Relaxed point defects in CsNdSe2 (P63/mmc)

Each is one defect in a periodic cell, named by the atoms that it adds and removes. Nearby atoms may have rearranged, and its site needn't be the most stable one. Unless it was free, the lattice is the bulk crystal's, which may come from another functional.

One Se vacancy (Cs14Nd14Se27, charge +2), loosely relaxed in r2SCAN+rVV10:
55
Lattice="8.6934 7.5287 0 -2.1734 11.2931 0 0 0 16.6651" pbc="T T T"
Nd 0.058 7.453 0.038
Nd 4.392 7.612 0.035
Nd 2.082 11.284 0.041
Nd 4.349 15.058 0.087
Se 2.212 6.218 1.615
Se 6.583 6.316 1.618
Se -0.069 10.035 1.617
Se 4.377 10.096 1.614
Se 6.525 13.723 1.61
Se 2.109 13.835 1.619
Cs 4.379 5.027 4.22
Cs 2.177 8.782 4.199
Cs 4.331 12.566 4.219
Cs 6.511 16.282 4.221
Cs 0.013 5.05 4.255
Cs 6.49 8.773 4.254
Cs 0.024 12.524 4.255
Se 0 2.509 6.691
Se 2.178 6.278 6.716
Se 6.52 6.277 6.729
Se 0.002 10.034 6.718
Se 4.343 10.039 6.718
Se 2.172 13.801 6.727
Se 6.523 13.801 6.728
Nd 2.179 3.769 8.332
Nd 0.008 7.526 8.339
Nd 4.347 7.533 8.339
Nd -2.17 11.288 8.332
Nd 2.172 11.289 8.339
Nd 6.518 11.294 8.334
Nd 4.349 15.056 8.343
Se 0.009 5.007 9.935
Se 4.347 5.027 9.948
Se 6.531 8.792 9.934
Se -0.009 12.548 9.933
Se 4.344 12.538 9.949
Se 6.535 16.309 9.947
Se 2.177 8.782 9.95
Cs 6.559 6.309 12.423
Cs 2.126 13.814 12.423
Cs 6.536 13.752 12.424
Cs 0.002 2.511 12.464
Cs 2.148 6.286 12.465
Cs 4.35 10.005 12.465
Cs 0.027 10.056 12.465
Se 4.467 5.091 15.013
Se 4.228 12.606 15.017
Se 6.533 16.173 15.015
Se 2.178 8.781 15.106
Se 6.599 8.824 15.142
Se -0.073 12.588 15.149
Se 0.008 4.929 15.152
Nd 2.417 3.906 16.488
Nd 6.284 11.422 16.487
Nd 6.523 18.543 16.487

One Se vacancy (Cs14Nd14Se27, charge +1, atomic moments summing to 0.2 μB), loosely relaxed in r2SCAN+rVV10:
55
Lattice="8.6934 7.5287 0 -2.1734 11.2931 0 0 0 16.6651" pbc="T T T"
Nd 0.028 7.489 0.017
Nd 4.367 7.565 0.018
Nd 2.133 11.293 0.023
Nd 4.347 15.054 0.045
Se 2.185 6.242 1.616
Se 6.553 6.296 1.617
Se -0.032 10.039 1.615
Se 4.366 10.06 1.615
Se 2.139 13.821 1.621
Se 6.523 13.766 1.618
Cs 0.005 5.002 4.19
Cs 4.365 5.028 4.197
Cs 2.176 8.778 4.187
Cs 6.537 8.794 4.193
Cs -0.015 12.556 4.192
Cs 4.339 12.559 4.196
Cs 6.517 16.289 4.197
Se 0.001 2.51 6.714
Se 2.172 6.271 6.716
Se 6.521 6.279 6.723
Se -0.001 10.041 6.716
Se 4.35 10.038 6.717
Se 2.171 13.8 6.721
Se 6.525 13.799 6.724
Nd 2.179 3.765 8.332
Nd 0.006 7.528 8.331
Nd 4.347 7.53 8.331
Nd -2.17 11.289 8.332
Nd 2.174 11.29 8.331
Nd 6.52 11.292 8.333
Nd 4.349 15.057 8.334
Se 0.007 5.013 9.935
Se 4.35 5.022 9.942
Se 2.178 8.781 9.941
Se 6.527 8.785 9.935
Se -0.001 12.547 9.936
Se 4.347 12.543 9.943
Se 6.529 16.308 9.941
Cs 0.002 2.51 12.483
Cs 2.161 6.278 12.48
Cs 6.534 6.29 12.465
Cs 0.016 10.045 12.476
Cs 4.351 10.021 12.48
Cs 2.16 13.801 12.466
Cs 6.532 13.783 12.469
Se 0.004 4.984 15.08
Se 4.37 5.029 15.056
Se 2.177 8.783 15.083
Se 6.548 8.795 15.086
Se -0.019 12.559 15.08
Se 4.333 12.555 15.059
Se 6.526 16.294 15.062
Nd 2.261 3.814 16.587
Nd 6.441 11.34 16.594
Nd 6.523 18.729 16.594

One Nd vacancy (Cs14Nd13Se28, charge -3), relaxed in r2SCAN+rVV10:
55
Lattice="8.6934 7.5287 0 -2.1734 11.2931 0 0 0 16.6651" pbc="T T T"
Nd 2.133 3.693 0.002
Nd 4.436 7.522 0
Nd -0.036 7.595 -0.001
Se 2.174 6.274 1.554
Se 4.382 10.046 1.62
Se 2.166 13.769 1.62
Se 6.5 13.822 1.623
Se 0.017 2.714 1.713
Se 6.326 6.168 1.718
Se 0.183 9.919 1.712
Cs 6.596 8.756 4.006
Cs -0.052 12.49 4.006
Cs 6.509 16.387 4.003
Cs 4.211 4.941 4.096
Cs 0.007 5.165 4.095
Cs 2.308 8.703 4.093
Cs 4.348 12.548 4.072
Se 0.016 2.513 6.722
Se 6.509 6.284 6.722
Se -0.002 10.022 6.723
Se 4.366 10.033 6.723
Se 2.16 13.787 6.726
Se 6.516 13.821 6.723
Se 2.174 6.274 6.777
Nd 2.181 3.753 8.347
Nd -0.008 7.527 8.346
Nd 4.355 7.536 8.346
Nd -2.17 11.291 8.33
Nd 2.171 11.281 8.314
Nd 6.534 11.29 8.313
Nd 4.345 15.065 8.313
Se 0.01 4.997 9.936
Se 4.366 5.03 9.934
Se 2.16 8.785 9.936
Se 6.529 8.795 9.936
Se 0.017 12.534 9.937
Se 4.353 12.544 9.882
Se 6.51 16.305 9.937
Cs 2.179 6.268 12.587
Cs 4.22 10.114 12.567
Cs 6.521 13.651 12.564
Cs 2.316 13.875 12.564
Cs 0.019 2.429 12.657
Cs 6.58 6.325 12.653
Cs -0.069 10.06 12.654
Se 6.346 8.897 14.949
Se 0.202 12.647 14.941
Se 6.512 16.101 14.946
Se 0.028 4.993 15.037
Se 4.363 5.046 15.04
Se 2.147 8.768 15.04
Se 4.355 12.541 15.106
Nd 6.564 11.22 16.661
Nd 2.093 11.293 16.659
Nd 4.396 15.123 16.657

One Nd vacancy (Cs14Nd13Se28, charge -2, atomic moments summing to 0.6 μB), relaxed in r2SCAN+rVV10:
55
Lattice="8.6934 7.5287 0 -2.1734 11.2931 0 0 0 16.6651" pbc="T T T"
Nd -0.014 7.582 0.029
Nd 2.11 11.275 0.024
Nd 4.371 15.108 0.013
Se 2.188 6.249 1.57
Se 4.385 10.047 1.615
Se 2.162 13.773 1.627
Se 6.503 13.808 1.628
Se 0.018 2.724 1.691
Se 6.33 6.183 1.709
Se 0.168 9.931 1.705
Cs 4.232 4.947 4.148
Cs 2.294 8.708 4.133
Cs 6.585 8.768 4.063
Cs -0.049 12.494 4.06
Cs 4.345 12.545 4.122
Cs 6.513 16.381 4.055
Cs 0.005 5.147 4.15
Se 0.016 2.511 6.71
Se 6.511 6.286 6.708
Se -0.005 10.023 6.709
Se 4.368 10.038 6.718
Se 2.163 13.782 6.72
Se 6.51 13.819 6.718
Se 2.175 6.272 6.771
Nd 2.183 3.748 8.346
Nd -0.01 7.528 8.343
Nd 4.359 7.54 8.344
Nd -2.17 11.291 8.33
Nd 2.168 11.278 8.316
Nd 6.537 11.289 8.316
Nd 4.344 15.069 8.313
Se 0.016 4.998 9.942
Se 4.363 5.035 9.94
Se 2.158 8.779 9.942
Se 4.352 12.545 9.888
Se 6.511 16.306 9.949
Se 6.531 8.795 9.95
Se 0.015 12.531 9.952
Cs 2.182 6.271 12.538
Cs 4.234 10.108 12.526
Cs 6.523 13.669 12.509
Cs 2.296 13.869 12.512
Cs 0.015 2.435 12.605
Cs 6.576 6.321 12.599
Cs -0.058 10.048 12.597
Se 0.026 5.007 15.031
Se 4.366 5.042 15.033
Se 2.144 8.768 15.044
Se 6.36 8.885 14.954
Se 0.198 12.633 14.951
Se 6.51 16.092 14.968
Se 4.341 12.567 15.089
Nd 2.157 3.708 16.647
Nd 4.418 7.54 16.635
Nd 6.543 11.233 16.63

One interstitial Se atom (Cs14Nd14Se29, charge -2), relaxed in r2SCAN+rVV10:
57
Lattice="8.6934 7.5287 0 -2.1734 11.2931 0 0 0 16.6651" pbc="T T T"
Nd -2.169 11.293 0.521
Se 0.003 2.849 1.508
Se 6.233 6.1 1.508
Se 0.305 9.879 1.507
Se 4.334 10.079 1.478
Se 2.221 13.797 1.477
Se 6.492 13.773 1.48
Se 2.175 6.278 1.577
Se 8.691 7.529 3.333
Cs -0.016 5.025 4.138
Cs 4.357 4.999 4.136
Cs 2.186 8.798 4.142
Cs 4.344 12.545 4.095
Cs 6.119 8.967 4.205
Cs 0.364 12.799 4.188
Cs 6.56 15.871 4.193
Se -0.012 2.57 6.741
Se 6.468 6.235 6.744
Se 2.173 6.275 6.731
Se 0.049 10.022 6.748
Se 4.282 10.086 6.845
Se 6.505 13.729 6.846
Se 2.237 13.831 6.847
Nd 8.688 7.531 8.212
Nd 2.16 3.765 8.357
Nd 0.007 7.535 8.357
Nd 4.352 7.52 8.36
Nd 2.149 11.302 8.411
Nd 6.519 11.264 8.411
Nd 4.366 15.072 8.412
Se 6.554 8.731 9.945
Se -0.06 12.547 9.939
Se 6.553 16.365 9.937
Se 0.007 5.019 9.988
Se 4.342 5.025 9.99
Se 2.17 8.775 9.989
Se 4.349 12.549 10.031
Cs -0.012 2.453 12.542
Cs 2.174 6.274 12.476
Cs 6.581 6.295 12.543
Cs 4.43 9.976 12.515
Cs -0.044 10.08 12.543
Cs 2.082 13.765 12.517
Cs 6.539 13.908 12.519
Se 0.024 5.033 14.907
Se 4.332 5.029 14.9
Se 2.183 8.764 14.902
Se 4.358 12.547 14.894
Se 6.595 8.726 15.111
Se -0.083 12.517 15.107
Se 6.544 16.409 15.113
Nd 2.172 11.289 16.537
Nd 6.537 11.296 16.547
Nd 4.345 15.068 16.536
Nd 2.178 3.78 16.578
Nd 0.019 7.529 16.579
Nd 4.341 7.515 16.583

One interstitial Se atom (Cs14Nd14Se29, charge -1, atomic moments summing to 0.6 μB), relaxed in r2SCAN+rVV10:
57
Lattice="8.6934 7.5287 0 -2.1734 11.2931 0 0 0 16.6651" pbc="T T T"
Nd -2.128 11.276 0.305
Se 0.342 9.868 1.395
Se 6.301 6.206 1.533
Se 4.36 10.041 1.546
Se 2.218 13.813 1.529
Se 6.496 13.794 1.499
Se -0.029 2.738 1.564
Se 2.142 6.275 1.575
Se -1.514 10.858 3.094
Cs -0.091 5.144 4.143
Cs 6.531 8.782 4.139
Cs 4.286 12.407 4.132
Cs 4.29 5.152 4.15
Cs 2.041 8.863 4.159
Cs 0.142 13.266 4.258
Cs 5.886 15.777 4.267
Se 2.152 6.277 6.741
Se -0.026 2.56 6.77
Se 6.478 6.275 6.793
Se -0.01 10.045 6.753
Se 4.339 10.026 6.753
Se 2.263 13.848 6.815
Se 6.509 13.735 6.858
Nd 0.008 0.007 8.297
Nd 2.158 11.286 8.346
Nd 2.171 3.778 8.373
Nd 4.335 7.533 8.363
Nd -0.004 7.554 8.357
Nd 6.508 11.262 8.408
Nd 4.363 15.068 8.437
Se -0.008 12.554 9.941
Se 0.011 5.017 9.981
Se 4.341 5.029 9.991
Se 6.528 8.745 9.967
Se 2.174 8.792 9.976
Se 4.335 12.535 10.01
Se 6.543 16.352 9.974
Cs 0 2.448 12.523
Cs 2.174 6.28 12.48
Cs 6.548 6.291 12.541
Cs 4.406 9.999 12.511
Cs -0.024 10.082 12.523
Cs 2.115 13.79 12.507
Cs 6.551 13.872 12.498
Se 0.016 4.978 14.943
Se 2.177 8.781 14.932
Se 4.39 12.587 14.932
Se 4.325 5.025 14.968
Se 6.576 8.739 15.102
Se -0.037 12.537 15.099
Se 6.531 16.382 15.083
Nd 0.001 7.462 16.535
Nd 2.25 11.334 16.524
Nd 2.174 3.78 16.62
Nd 4.317 7.541 16.597
Nd 6.519 11.278 16.591
Nd 4.342 15.091 16.579

One interstitial Nd atom (Cs14Nd15Se28, charge +3), relaxed in r2SCAN+rVV10:
57
Lattice="8.6934 7.5287 0 -2.1734 11.2931 0 0 0 16.6651" pbc="T T T"
Nd 2.122 3.808 0.014
Nd 4.339 7.516 0.031
Nd 0.061 7.58 0.013
Nd 8.625 7.662 0.034
Nd 6.506 11.426 0.006
Nd 4.438 15.175 0.04
Se -0.094 2.632 1.591
Se 2.182 6.266 1.597
Se 6.521 6.359 1.644
Se 6.611 13.932 1.595
Se 4.152 10.223 1.85
Se 0.174 10.238 1.856
Se 2.171 13.66 1.87
Nd 2.177 11.411 3.635
Cs 4.38 5.019 4.179
Cs 0.051 5.074 4.194
Cs 6.432 8.819 4.182
Cs 6.55 16.409 4.184
Cs 1.529 1.547 4.313
Cs 2.175 8.222 4.328
Cs 4.992 12.84 4.303
Se 2.171 13.606 6.34
Se 0.075 10.11 6.515
Se 4.257 10.106 6.511
Se 6.521 6.304 6.679
Se -0.151 2.591 6.806
Se 2.186 6.175 6.794
Se 6.651 13.894 6.803
Nd 2.169 11.299 8.248
Nd 2.136 3.717 8.336
Nd 4.354 7.533 8.302
Nd 8.668 7.55 8.317
Nd 4.363 15.084 8.252
Nd 0.066 7.571 8.371
Nd 6.474 11.361 8.39
Se 4.358 4.992 9.841
Se 0.016 5.038 9.941
Se 2.234 8.845 9.907
Se 6.488 8.796 9.911
Se 0.012 12.522 9.883
Se 4.277 12.622 9.882
Se 6.517 16.34 9.881
Cs -0.018 2.53 12.485
Cs 2.225 6.306 12.473
Cs 6.502 6.281 12.486
Cs -0.019 10.053 12.471
Cs 4.362 10.125 12.483
Cs 2.139 13.849 12.459
Cs 6.513 13.873 12.477
Se 0.006 5.097 15.106
Se 2.214 8.832 15.09
Se 6.471 8.872 15.146
Se -0.039 12.605 15.103
Se 4.343 12.677 15.107
Se 4.356 5.034 15.163
Se 6.562 16.416 15.159
Nd 2.17 11.357 16.486

One interstitial Nd atom (Cs14Nd15Se28, charge +2, atomic moments summing to 0.6 μB), loosely relaxed in r2SCAN+rVV10:
57
Lattice="8.6934 7.5287 0 -2.1734 11.2931 0 0 0 16.6651" pbc="T T T"
Se -0.026 2.576 1.628
Se 2.171 6.303 1.628
Se 6.512 6.321 1.625
Se -0.014 10.106 1.63
Se 4.336 10.093 1.634
Se 2.183 13.853 1.628
Se 6.543 13.871 1.628
Nd 2.165 11.347 2.836
Cs 4.37 5.032 4.21
Cs 0 5.066 4.228
Cs 6.481 8.816 4.211
Cs 6.529 16.387 4.207
Cs 2.18 8.425 4.449
Cs 4.704 12.781 4.445
Cs -0.358 12.786 4.453
Se 6.519 6.309 6.732
Se 0.009 10.076 6.699
Se 4.337 10.086 6.702
Se 2.168 13.825 6.694
Se -0.083 2.59 6.832
Se 2.177 6.22 6.827
Se 6.594 13.885 6.837
Nd 2.172 11.329 8.33
Nd 2.174 3.763 8.416
Nd 0.037 7.582 8.417
Nd 4.363 7.557 8.365
Nd 8.681 7.555 8.367
Nd 6.489 11.345 8.421
Nd 4.341 15.109 8.364
Se 0.003 5.055 9.981
Se 4.362 5.053 9.957
Se 2.21 8.837 9.96
Se 6.513 8.804 9.961
Se 0 12.546 9.958
Se 4.317 12.605 9.96
Se 6.515 16.357 9.955
Cs -0.049 2.553 12.48
Cs 2.199 6.277 12.479
Cs 6.519 6.317 12.52
Cs -0.011 10.064 12.468
Cs 4.365 10.083 12.469
Cs 2.158 13.862 12.468
Cs 6.547 13.892 12.481
Se 2.178 8.747 15.006
Se -0.082 12.638 15.01
Se 4.421 12.649 15
Se 4.351 5.024 15.099
Se -0.001 5.076 15.058
Se 6.475 8.86 15.087
Se 6.567 16.395 15.092
Nd 2.176 11.346 16.255
Nd 4.337 7.499 16.648
Nd 8.612 7.638 16.648
Nd 4.435 15.148 16.641
Nd 2.119 3.829 16.655
Nd 0.017 7.537 16.657
Nd 6.547 11.388 16.656

Se in place of one Cs atom (Cs13Nd14Se29, charge +1), relaxed in r2SCAN+rVV10:
56
Lattice="8.6934 7.5287 0 -2.1734 11.2931 0 0 0 16.6651" pbc="T T T"
Nd 4.336 7.485 0.004
Nd 0.01 7.677 0.005
Se -0.009 2.554 1.528
Se 2.082 6.211 1.507
Se 6.598 13.736 1.484
Se 6.509 6.242 1.639
Se -0.018 10.026 1.627
Se 4.327 10.026 1.618
Se 2.167 13.799 1.61
Cs -0.017 4.986 4.16
Cs 4.264 5.031 4.161
Cs 2.174 8.697 4.16
Cs 6.568 8.788 4.16
Cs -0.046 12.562 4.161
Cs 4.397 12.568 4.159
Cs 6.504 16.204 4.159
Se 6.515 6.237 6.681
Se -0.014 10.018 6.693
Se 4.333 10.021 6.703
Se 2.169 13.796 6.71
Se -0.005 2.55 6.791
Se 2.085 6.205 6.814
Se 6.602 13.732 6.835
Nd 4.339 7.477 8.315
Nd 8.651 7.541 8.335
Nd 0.014 7.671 8.314
Nd 2.165 11.301 8.339
Nd 4.372 15.042 8.327
Nd 2.243 3.679 8.382
Nd 6.424 11.188 8.366
Se 4.39 4.994 9.932
Se 6.49 8.723 9.903
Se 2.185 8.797 9.926
Se -0.025 12.501 9.922
Se 4.312 12.534 9.932
Se 6.531 16.304 9.925
Se -0.003 4.757 10.415
Se 0.357 3.502 12.498
Cs 2.405 6.42 12.492
Cs 6.607 6.365 12.494
Cs -0.026 10.103 12.493
Cs 4.505 10.055 12.494
Cs 2.028 13.802 12.494
Cs 6.323 13.876 12.492
Se -0.006 4.764 14.578
Se 4.386 5 15.054
Se 6.486 8.729 15.08
Se 2.181 8.8 15.055
Se -0.03 12.508 15.064
Se 4.307 12.54 15.051
Se 6.527 16.308 15.058
Nd 2.24 3.685 16.606
Nd 8.645 7.545 16.648
Nd 6.418 11.192 16.619
Nd 2.162 11.303 16.644
Nd 4.367 15.048 16.657

Se in place of one Cs atom (Cs13Nd14Se29, charge -1), relaxed in r2SCAN+rVV10:
56
Lattice="8.6934 7.5287 0 -2.1734 11.2931 0 0 0 16.6651" pbc="T T T"
Nd 2.204 3.753 0.018
Nd 4.29 7.499 0.021
Nd 0.025 7.551 0.011
Nd -2.053 11.279 0.014
Nd 2.238 11.309 0.021
Nd 6.582 11.386 0.009
Se 0.027 2.513 1.625
Se 2.204 6.294 1.646
Se 6.545 6.318 1.574
Se 4.422 10.024 1.596
Se 2.234 13.824 1.639
Se 6.529 13.843 1.635
Se 0.056 10.051 1.656
Cs 0.003 5.027 4.17
Cs 4.396 5.029 4.164
Cs 2.215 8.802 4.174
Cs 6.546 8.77 4.163
Cs 4.373 12.531 4.163
Cs 0.029 12.572 4.171
Cs 6.512 16.333 4.165
Se 0.004 2.501 6.672
Se 2.184 6.272 6.659
Se 6.523 6.257 6.689
Se -0.003 10.033 6.673
Se 4.344 10.042 6.68
Se 2.197 13.804 6.676
Se 6.507 13.8 6.681
Nd 2.171 3.757 8.293
Nd 0.003 7.51 8.294
Nd 4.352 7.536 8.304
Nd 8.687 7.531 8.328
Nd 2.162 11.292 8.302
Nd 6.531 11.271 8.319
Nd 4.354 15.053 8.316
Se 0.021 5.005 9.848
Se 6.506 8.768 9.823
Se 4.338 5.015 9.896
Se 2.147 8.771 9.906
Se 4.339 12.545 9.908
Se 0.01 12.556 9.854
Se 6.534 16.276 9.917
Cs 2.093 6.185 12.472
Cs 6.515 6.24 12.462
Cs 4.28 10.023 12.458
Cs -0.153 10.248 12.486
Cs 6.643 13.537 12.49
Cs 2.061 13.807 12.474
Se 7.563 9.425 13.088
Se 4.36 5.03 15.061
Se 2.176 8.792 15.064
Se 4.378 12.566 15.064
Se 6.558 16.307 15.059
Se 0.074 5.063 15.162
Se 6.571 8.796 15.156
Se 0.089 12.559 15.151
Nd 4.368 15.087 16.65

Se in place of one Cs atom (Cs13Nd14Se29, charge -3), loosely relaxed in r2SCAN+rVV10:
56
Lattice="8.6934 7.5287 0 -2.1734 11.2931 0 0 0 16.6651" pbc="T T T"
Nd 2.223 11.267 0.031
Nd 4.39 15.007 0.019
Nd 2.216 3.747 0.069
Nd 4.323 7.474 0.103
Nd -2.165 11.252 0.068
Nd 0.027 7.543 0.153
Se -0.045 2.513 1.535
Se 4.455 10.046 1.518
Se 6.529 13.68 1.522
Se 6.539 6.179 1.735
Se 2.241 13.773 1.694
Se 2.207 6.223 1.806
Se 0.058 10.074 1.752
Cs -0.065 4.959 4.106
Cs 2.284 8.82 4.135
Cs 6.539 8.787 4.096
Cs 4.422 12.483 4.089
Cs -0.032 12.614 4.13
Cs 6.55 16.205 4.127
Cs 4.388 4.965 4.174
Se 2.189 6.254 6.635
Se 0.009 10.043 6.633
Se -0.017 2.512 6.689
Se 6.535 6.247 6.661
Se 4.379 10.04 6.705
Se 2.196 13.779 6.672
Se 6.503 13.756 6.706
Nd 0.001 0.005 8.294
Nd 2.166 3.755 8.299
Nd 0.017 7.512 8.255
Nd 4.36 7.519 8.289
Nd 2.171 11.28 8.298
Nd 4.355 15.04 8.303
Nd 6.537 11.263 8.415
Se 0.041 5.051 9.814
Se 6.513 8.71 9.836
Se 4.359 5.006 9.903
Se 2.158 8.75 9.885
Se 0.008 12.526 9.852
Se 4.313 12.555 9.921
Se 6.549 16.312 9.856
Cs 2.065 6.107 12.499
Cs 6.613 6.356 12.491
Cs 4.296 9.931 12.499
Cs -0.053 10.146 12.545
Cs 1.966 13.8 12.53
Cs 6.546 13.883 12.497
Se 7.406 10.799 13.19
Se 4.233 12.597 15.002
Se 4.377 4.968 15.087
Se 2.169 8.764 15.115
Se 6.582 16.284 15.129
Se 6.475 8.34 15.204
Se 0.015 12.508 15.174
Se 0.349 5.259 15.254
Nd 6.707 11.167 15.971

Se in place of one Cs atom (Cs13Nd14Se29, charge +2, atomic moments summing to 0.6 μB), relaxed in r2SCAN+rVV10:
56
Lattice="8.6934 7.5287 0 -2.1734 11.2931 0 0 0 16.6651" pbc="T T T"
Nd 4.335 7.475 0.002
Nd 0.008 7.702 0.033
Se -0.009 2.563 1.522
Se 2.076 6.204 1.494
Se 6.599 13.731 1.477
Se 6.512 6.243 1.631
Se -0.015 10.048 1.632
Se 4.321 10.017 1.618
Se 2.171 13.803 1.603
Cs -0.023 4.995 4.16
Cs 4.261 5.041 4.162
Cs 2.168 8.7 4.16
Cs 6.572 8.79 4.16
Cs -0.051 12.59 4.16
Cs 4.391 12.578 4.16
Cs 6.493 16.211 4.16
Se 6.513 6.243 6.689
Se -0.014 10.046 6.687
Se 4.322 10.015 6.704
Se 2.171 13.803 6.714
Se -0.008 2.563 6.8
Se 2.076 6.203 6.825
Se 6.599 13.731 6.844
Nd 4.334 7.471 8.317
Nd 8.643 7.551 8.336
Nd 0.009 7.701 8.287
Nd 6.399 11.178 8.341
Nd 2.161 11.313 8.341
Nd 4.373 15.05 8.33
Nd 2.252 3.675 8.373
Se 4.385 4.998 9.939
Se 6.482 8.733 9.903
Se 2.175 8.798 9.917
Se -0.027 12.509 9.934
Se 4.322 12.535 9.931
Se 6.534 16.313 9.92
Se -0.01 4.668 10.483
Se 0.444 3.431 12.495
Cs 2.412 6.438 12.493
Cs 6.611 6.372 12.493
Cs -0.027 10.1 12.493
Cs 4.486 10.054 12.493
Cs 2.069 13.797 12.492
Cs 6.316 13.899 12.493
Se -0.011 4.671 14.505
Se 4.384 4.997 15.048
Se 6.483 8.734 15.081
Se 2.174 8.798 15.066
Se -0.025 12.51 15.051
Se 4.321 12.535 15.055
Se 6.534 16.314 15.065
Nd 2.25 3.675 16.612
Nd 8.643 7.553 16.648
Nd 6.398 11.178 16.644
Nd 2.161 11.311 16.644
Nd 4.375 15.05 16.655

Se in place of one Cs atom (Cs13Nd14Se29, charge -2, atomic moments summing to 0.6 μB), loosely relaxed in r2SCAN+rVV10:
56
Lattice="8.6934 7.5287 0 -2.1734 11.2931 0 0 0 16.6651" pbc="T T T"
Nd 2.219 11.278 0.018
Nd 4.282 7.478 0.094
Nd 0 7.572 0.1
Se -0.029 2.502 1.536
Se 6.524 13.708 1.533
Se 4.435 10.041 1.554
Se 2.206 13.801 1.644
Se 2.147 6.213 1.728
Se 6.532 6.211 1.669
Se 0.021 10.086 1.691
Cs -0.06 4.964 4.117
Cs 2.228 8.796 4.135
Cs 6.542 8.773 4.107
Cs 4.383 12.515 4.101
Cs -0.015 12.595 4.133
Cs 6.532 16.237 4.123
Cs 4.365 4.983 4.156
Se 2.177 6.252 6.649
Se -0.009 2.5 6.681
Se 6.53 6.246 6.67
Se 0.002 10.027 6.65
Se 4.362 10.034 6.678
Se 2.19 13.788 6.672
Se 6.509 13.776 6.689
Nd 2.165 3.747 8.31
Nd 0.015 7.503 8.286
Nd 4.355 7.522 8.288
Nd -2.169 11.288 8.306
Nd 2.169 11.283 8.298
Nd 4.354 15.034 8.307
Nd 6.535 11.271 8.352
Se 0.023 5.021 9.856
Se 4.361 5.008 9.899
Se 6.515 8.741 9.854
Se 2.177 8.771 9.905
Se 0.005 12.525 9.859
Se 4.331 12.537 9.922
Se 6.542 16.29 9.891
Cs 2.154 6.211 12.472
Cs 6.598 6.306 12.466
Cs 4.431 9.988 12.508
Cs -0.038 10.131 12.515
Cs 6.586 13.729 12.499
Cs 1.998 13.797 12.503
Se 7.695 10.618 13.645
Se 4.282 12.571 15.01
Se 4.364 4.979 15.068
Se 0.263 5.29 15.137
Se 6.392 8.398 15.139
Se 2.184 8.794 15.09
Se 0.038 12.498 15.14
Se 6.553 16.281 15.071
Nd 6.655 11.2 16.265
Nd 2.2 3.741 16.659
Nd 4.368 15.021 16.655
Nd 6.52 18.792 16.661

Se in place of one Nd atom (Cs14Nd13Se29, charge +1), loosely relaxed in r2SCAN+rVV10:
56
Lattice="8.6934 7.5287 0 -2.1734 11.2931 0 0 0 16.6651" pbc="T T T"
Nd 2.166 3.756 0
Nd -0.003 7.541 0.009
Nd 4.355 7.521 0.005
Se 8.689 7.525 0.012
Nd 2.157 11.297 0.004
Nd 6.512 11.274 -0.001
Nd 4.353 15.064 0.01
Se -0.014 2.274 1.494
Se 6.721 6.384 1.504
Se -0.2 10.165 1.511
Se 2.166 6.265 1.627
Se 4.305 10.029 1.606
Se 2.187 13.832 1.607
Se 6.536 13.768 1.605
Cs -0.008 4.945 4.175
Cs 4.402 5.049 4.174
Cs 2.109 8.813 4.173
Cs 6.515 8.773 4.179
Cs 4.342 12.543 4.187
Cs -0.007 12.555 4.179
Cs 6.518 16.309 4.18
Se -0.011 2.503 6.728
Se 2.168 6.272 6.701
Se 6.516 6.271 6.728
Se -0.008 10.041 6.725
Se 4.335 10.032 6.72
Se 2.167 13.807 6.724
Se 6.519 13.795 6.722
Nd 2.165 3.765 8.337
Nd -0.001 7.526 8.336
Nd 4.339 7.524 8.338
Nd 8.688 7.525 8.339
Nd 2.172 11.289 8.341
Nd 6.511 11.289 8.343
Nd 4.344 15.052 8.342
Se 6.519 8.773 9.949
Se -0.006 12.544 9.945
Se 6.521 16.312 9.946
Se -0.01 5.02 9.955
Se 4.343 5.008 9.954
Se 2.176 8.782 9.956
Se 4.343 12.545 9.973
Cs -0.007 2.505 12.492
Cs 2.17 6.274 12.487
Cs 6.52 6.26 12.493
Cs -0.004 10.042 12.495
Cs 4.402 9.999 12.5
Cs 2.107 13.766 12.5
Cs 6.518 13.872 12.498
Se 4.347 12.554 15.05
Se -0.023 5.045 15.073
Se 4.329 4.984 15.067
Se 2.206 8.788 15.071
Se 6.702 8.659 15.163
Se -0.196 12.442 15.171
Se 6.53 16.527 15.174

Se in place of one Nd atom (Cs14Nd13Se29, charge -1), relaxed in r2SCAN+rVV10:
56
Lattice="8.6934 7.5287 0 -2.1734 11.2931 0 0 0 16.6651" pbc="T T T"
Nd 4.37 15.095 0.015
Nd 0.053 7.566 0.137
Nd 2.134 11.233 0.111
Se -0.048 2.331 1.422
Se 6.663 6.43 1.449
Se 2.26 6.173 1.604
Se 4.439 10.022 1.588
Se 2.191 13.835 1.627
Se 6.497 13.755 1.609
Se 0.447 9.791 1.92
Cs 0.023 4.95 4.095
Cs 4.462 5.031 4.117
Cs 6.591 8.793 4.114
Cs -0.04 12.498 4.073
Cs 4.33 12.503 4.141
Cs 6.562 16.36 4.069
Cs 2.482 8.603 4.231
Se 0.01 2.511 6.729
Se 2.184 6.22 6.746
Se 6.529 6.3 6.704
Se 0.013 10.031 6.702
Se 2.159 13.81 6.7
Se 6.521 13.799 6.684
Se 4.388 10.049 6.759
Nd -0.007 7.517 8.303
Nd -2.169 11.294 8.328
Nd 2.171 11.298 8.304
Nd 4.351 15.072 8.299
Nd 2.178 3.751 8.357
Nd 4.359 7.525 8.352
Nd 6.537 11.305 8.351
Se 2.141 8.773 9.896
Se 4.346 12.602 9.91
Se 6.52 16.311 9.927
Se 0.008 5.025 9.971
Se 4.371 5.013 9.956
Se 6.516 8.792 9.955
Se 0 12.523 9.952
Cs 4.045 10.221 12.425
Cs 2.2 6.319 12.517
Cs -0.062 10.03 12.543
Cs 2.066 13.791 12.541
Cs -0.033 2.463 12.587
Cs 6.566 6.325 12.583
Cs 6.506 13.873 12.56
Se 6.081 9.035 14.736
Se 4.336 4.986 15.028
Se 0.03 5.071 15.047
Se 2.089 8.799 15.066
Se 4.27 12.65 15.053
Se -0.136 12.393 15.205
Se 6.576 16.498 15.239
Nd 4.392 7.588 16.541
Nd 6.481 11.255 16.524
Nd 2.153 3.724 16.642
Se 6.52 18.811 16.658
